Relaxed surfaces of MoWO6 (P-1)

Miller indices refer to the conventional cell with roughly a = 7.5 Å, b = 7.4 Å, c = 7.8 Å, alpha = 89.3°, beta = 89.4°, gamma = 89.5°. A slab's termination, or an adsorbate's site, needn't be the most stable one. Unless it was free, the lattice is the bulk crystal's, which may come from another functional.

A (001) slab (8 Mo, 48 O and 8 W atoms), relaxed in r2SCAN:
64
Lattice="7.3886 0 0 0.1443 7.6587 0 0 0 29.826" pbc="T T F"
O 3.987 1.8 6.996
O 0.385 5.735 7.023
Mo 3.786 1.743 8.647
O 1.893 1.939 8.693
O 5.664 5.818 8.706
Mo 0.165 5.987 8.655
O 0.075 0.118 8.793
O 3.855 3.862 8.902
O 3.909 7.632 8.982
O 5.69 1.93 9.1
O 0.146 3.881 9.114
O 2.07 5.824 9.142
W 0.128 2.114 9.368
W 3.891 5.589 9.359
O 3.552 2.091 10.961
O 7.32 5.888 10.963
O 0.347 1.873 11.064
O 4.129 5.605 11.068
O 5.65 2.117 12.711
W 3.821 2.184 12.678
W 0.224 5.632 12.662
O 2.026 5.956 12.713
O 0.266 3.866 12.82
O 3.878 0.077 12.883
O 7.285 0.043 13.116
O 3.653 3.915 13.052
O 1.944 1.817 13.22
O 5.712 5.676 13.235
Mo 3.922 6.01 13.25
Mo 0.124 1.788 13.267
O 4.047 1.844 14.875
O 7.242 2.085 14.948
O 0.428 5.735 14.878
O 3.624 5.976 14.951
Mo 3.749 1.81 16.576
O 1.959 2.144 16.591
Mo 0.158 6.032 16.559
O 5.727 6.002 16.606
O 0.241 0.118 16.71
O 4.018 3.905 16.774
O 3.649 0.085 16.943
O 7.405 3.954 17.006
O 5.645 1.864 17.113
W 3.849 5.636 17.148
O 2.021 5.703 17.115
W 0.058 2.188 17.164
O 3.542 2.214 18.758
O 7.324 5.947 18.762
O 0.351 1.932 18.863
O 4.119 5.729 18.865
W 3.779 2.231 20.467
W 0.154 5.706 20.458
O 5.6 1.996 20.684
O 0.136 3.939 20.712
O 1.98 5.89 20.726
O 3.761 0.188 20.844
O 3.815 3.958 20.924
O 0.063 0.043 21.033
O 2.007 2.002 21.12
O 5.778 5.881 21.133
Mo 0.117 1.833 21.171
Mo 3.885 6.077 21.179
O 7.286 2.085 22.803
O 3.684 6.02 22.83

A (100) slab (8 Mo, 48 O and 8 W atoms), relaxed in r2SCAN with the first 28 atoms held:
64
Lattice="7.5172 0 0 -0.1669 7.6583 0 0 0 29.5396" pbc="T T F"
O 2.067 3.731 12.629
O -0.094 5.441 12.649
O 3.814 1.597 12.675
O 5.746 7.625 12.653
Mo 2.053 1.569 12.809
W 5.83 2.121 12.864
W 1.656 5.401 12.982
Mo 5.433 5.953 13.037
O 0.062 2.081 13.197
O 5.419 3.791 13.217
O 3.671 5.925 13.171
O 1.573 7.555 13.193
O 5.427 1.511 14.757
O 2.203 2.112 14.756
O 1.601 5.358 14.783
O 5.85 5.945 14.783
O 5.932 3.659 16.33
O 3.795 5.419 16.339
O 2.094 7.559 16.339
O 0.066 1.568 16.356
W 1.78 2.02 16.507
Mo 5.51 1.535 16.551
W 5.841 5.366 16.725
Mo 2.111 5.851 16.682
O 3.826 1.967 16.893
O 1.69 3.727 16.902
O 0.038 5.818 16.876
O 5.36 7.485 16.893
O 5.326 1.674 7.23
O 2.005 2.109 7.249
O 5.498 3.862 8.765
O 3.636 5.737 8.787
O 1.681 7.573 8.848
Mo 5.451 1.649 8.89
W 1.733 2.119 8.921
O 7.429 1.894 8.964
O 5.442 7.482 9.14
O 1.763 3.932 9.229
O -0.109 5.704 9.182
W 5.612 5.524 9.347
Mo 1.935 5.914 9.349
O 3.692 1.859 9.363
O 1.665 1.61 11.077
O 5.837 2.131 11.086
O 5.312 5.354 11.054
O 2.099 6.064 11.068
O 2.14 5.843 18.447
O 1.799 1.378 18.478
O 6.072 2.074 18.476
O 5.449 5.313 18.467
Mo 2.083 1.532 20.179
W 5.92 1.918 20.204
O -0.025 5.55 20.17
O 1.931 3.521 20.32
O 3.865 1.704 20.369
O 5.575 7.624 20.383
W 1.745 5.325 20.625
O 3.726 5.607 20.574
Mo 5.539 5.789 20.635
O 0.126 1.767 20.747
O 5.633 3.58 20.732
O 1.798 7.529 20.723
O 1.623 5.312 22.312
O 5.813 5.741 22.28

A (-311) slab (20 Mo, 120 O and 20 W atoms), relaxed in r2SCAN with the first 60 atoms held:
160
Lattice="10.6149 0 0 -4.9965 18.0433 0 0 0 25.8767" pbc="T T F"
O -0.977 8.668 10.996
O 4.277 8.682 11.022
O -3.452 17.693 11.014
O 1.82 17.757 11.013
W 0.362 0.963 11.238
W -2.49 9.572 11.237
W 5.043 0.787 11.288
W 2.899 10.221 11.289
O 9.203 2.036 11.513
O 3.86 2.099 11.512
O 1.385 11.125 11.529
O 6.746 11.11 11.504
O 0.557 6.63 11.834
O 5.841 6.639 11.81
O -1.948 15.665 11.813
O 3.343 15.676 11.846
O 6.54 2.115 12.116
Mo 7.963 3.123 12.147
O -1.295 11.159 12.133
O 1.282 2.144 12.155
O 4.068 11.197 12.16
Mo -0.073 12.389 12.31
Mo 5.892 12.352 12.436
Mo 2.852 3.574 12.599
O -1.082 4.553 12.591
O 4.275 4.582 12.63
O 1.75 13.544 12.586
O -3.502 13.582 12.613
O 4.974 0.058 12.936
O 10.258 0.068 12.911
O 2.475 9.065 12.9
O 7.766 9.075 12.933
O 6.955 4.598 13.234
O 1.612 4.662 13.233
O -0.928 13.631 13.242
O 4.433 13.616 13.216
W -0.162 5.735 13.508
W 5.772 5.911 13.458
W 2.919 14.52 13.457
W -2.307 15.169 13.509
O -1.345 7.047 13.732
O 3.998 6.984 13.733
O -3.82 16.073 13.75
O 1.541 16.058 13.724
O 8.458 2.57 14.033
O 0.635 11.587 14.03
O 3.134 2.58 14.066
O 5.966 11.578 14.055
O 1.335 7.063 14.336
O 6.692 7.092 14.375
Mo 2.758 8.071 14.367
O -1.137 16.145 14.38
O 4.115 16.107 14.353
Mo 5.336 17.337 14.53
Mo 0.686 17.3 14.656
O 1.542 0.449 14.806
O 6.904 0.487 14.833
Mo -2.354 8.522 14.819
O 4.327 9.501 14.811
O -0.93 9.53 14.85
O -0.239 2.119 6.746
O 2.801 11.033 6.675
O 5.421 1.948 6.776
O -2.457 10.982 6.817
O 8.53 5.99 7.433
O 0.835 14.996 7.391
O 1.744 3.892 7.84
O 4.681 12.821 7.877
O -0.647 12.728 8.017
Mo 0.252 2.885 8.149
O 7.101 3.75 8.062
Mo 3.194 11.82 8.096
Mo 5.62 2.823 8.189
Mo -2.169 11.86 8.213
O 4.218 4.024 8.368
O -3.491 13.125 8.402
O 4.939 8.344 8.466
O -2.853 17.21 8.482
O 1.887 12.865 8.642
O 2.698 17.062 8.619
O -0.207 8.161 8.653
O -1.012 3.909 8.765
W 0.504 14.294 8.899
W 8.13 5.406 8.979
O 1.403 6.142 9.094
O 4.335 15.181 9.066
W 2.746 4.951 9.2
O -1.189 15.192 9.19
O 6.517 6.263 9.271
W 5.576 13.993 9.257
O 0.644 1.705 9.505
O 3.418 10.678 9.503
O 5.655 1.689 9.588
O -2.123 10.723 9.614
O 3.905 6.192 9.816
Mo 5.26 7.613 9.94
Mo -2.356 16.401 9.865
O -1.35 6.275 10.012
O -3.803 15.159 9.961
O 1.5 15.228 9.986
Mo 0.422 7.55 10.108
Mo 3.082 16.784 10.25
O 6.934 8.619 10.332
O -0.901 17.634 10.334
O 1.75 8.72 10.38
O 4.602 17.797 10.402
O 2.33 4.036 10.615
O 7.677 4.1 10.686
O -0.096 13.097 10.67
O 5.081 13.079 10.662
O 4.868 5.065 15.138
O -2.911 14.042 15.119
O -0.182 5.055 15.18
O 2.593 14.121 15.197
O 4.29 0.442 15.444
O 9.519 0.564 15.508
O 1.799 9.508 15.47
O 7.037 9.594 15.492
W 2.716 1.323 15.796
W 8.203 1.93 15.82
O 6.604 3.11 15.839
W 5.304 10.548 15.836
W 0.558 10.762 15.763
O -1.216 12.054 15.878
O 1.436 2.937 15.992
O 4.176 12.053 15.95
O 3.343 7.535 16.283
O -4.531 16.572 16.255
O 8.528 7.518 16.38
O 0.788 16.441 16.351
Mo 5.311 4.116 16.534
Mo -2.475 13.068 16.505
O 1.551 12.081 16.65
O 4.064 2.919 16.682
O 9.338 3.066 16.678
O 6.816 11.938 16.682
Mo 0.401 3.938 17.027
Mo 3.077 13.039 17.09
O 7.492 1.13 17.185
O 1.626 5.45 17.233
O -0.231 10.114 17.167
O 6.91 5.119 17.338
O -0.929 14.143 17.329
O 4.376 14.503 17.279
O 2.371 0.763 17.366
O 5.081 9.864 17.376
W 8.247 6.259 17.725
W 3.06 6.448 17.667
W 0.395 15.285 17.723
W 5.853 15.465 17.656
O 4.465 5.3 17.901
O -3.378 14.318 17.865
O -0.875 5.358 17.981
O 1.874 14.347 18.076
O 0.729 3.252 18.511
O 3.531 12.255 18.489
O 2.779 7.334 19.087
O -0.013 16.155 19.118
O 5.614 16.348 19.085
O 7.882 7.066 19.169

A (-111) slab (12 Mo, 72 O and 12 W atoms), relaxed in r2SCAN with the first 37 atoms held:
96
Lattice="10.4434 0 0 5.1119 9.4482 0 0 0 27.7413" pbc="T T F"
O 11.39 2.402 11.728
O 8.726 7.073 11.679
O 13.981 7.061 11.699
O 6.19 2.379 11.753
O 2.44 0.08 11.935
O 7.709 0.093 11.996
O 10.269 4.807 11.969
O 5.015 4.867 11.951
Mo 8.979 8.614 12.453
Mo 14.495 8.453 12.616
Mo 6.355 4.213 12.899
Mo 11.872 4.052 13.063
O 8.03 3.124 13.519
O 10.582 7.859 13.546
O 2.855 3.137 13.58
O 5.392 7.799 13.564
O 4.349 0.816 13.787
O 9.549 0.838 13.763
O 6.87 5.605 13.816
O 12.124 5.593 13.836
O 8.004 8.048 14.136
O 5.415 3.337 14.152
O 10.662 3.321 14.17
O 13.231 8.057 14.15
W 9.03 2.234 14.694
W 4.028 2.092 14.948
W 11.693 7.459 14.877
W 6.69 7.316 15.131
O 2.489 1.493 15.674
O 7.717 1.503 15.689
O 5.059 6.229 15.655
O 10.306 6.213 15.673
O 8.851 3.946 16.008
O 3.596 3.958 15.989
O 11.372 8.735 16.038
O 6.172 8.712 16.062
O 12.865 6.413 16.245
O 3.778 2.181 7.082
O 8.748 2.886 7.123
O 11.375 7.325 7.238
O 6.272 7.205 7.253
O 8.909 0.282 7.682
O 9.007 9.101 8.092
Mo 9.141 1.81 8.351
Mo 4.084 1.296 8.479
Mo 6.634 7.138 8.886
Mo 11.788 7.18 8.854
O 13.245 6.048 9.039
O 5.771 1.474 9.149
O 10.914 1.644 9.062
O 8.079 6.123 9.175
O 4.288 3.793 9.494
O 9.559 3.845 9.538
O 12.158 8.737 9.575
O 6.736 8.771 9.585
O 5.293 6.333 9.804
O 10.512 6.416 9.83
O 2.9 1.618 9.945
O 8.128 1.748 9.937
W 3.822 5.171 10.371
W 1.271 1.08 10.608
W 9.157 5.138 10.595
W 6.688 0.978 10.816
O 10.164 9.366 11.309
O 15.399 9.4 11.328
O 7.6 4.58 11.374
O 12.87 4.579 11.363
O 5.133 1.683 16.281
O 10.313 1.779 16.268
O 7.666 6.406 16.344
Mo 3.835 5.497 16.783
Mo 9.283 5.399 16.891
Mo 1.311 1.315 17.215
Mo 6.925 1.071 17.418
O 2.843 0.181 17.905
O 10.6 4.719 17.948
O 5.526 5.009 17.88
O 3.998 7.235 17.929
O 9.594 7.262 17.879
O 1.783 2.731 17.975
O 8.309 0.176 18.071
O 7.129 2.589 18.075
O 3.144 4.914 18.514
O 8.228 5.248 18.621
O 5.676 0.389 18.675
O 0.394 0.57 18.687
W 9.287 8.764 18.743
W 14.927 8.498 19.04
W 6.551 5.633 19.18
W 11.924 4.98 19.291
O 6.086 7.423 19.417
O 11.665 6.586 19.825
O 8.831 8.416 20.343
O 14.121 8.446 20.528
O 11.783 3.951 20.645
O 6.231 4.76 20.598
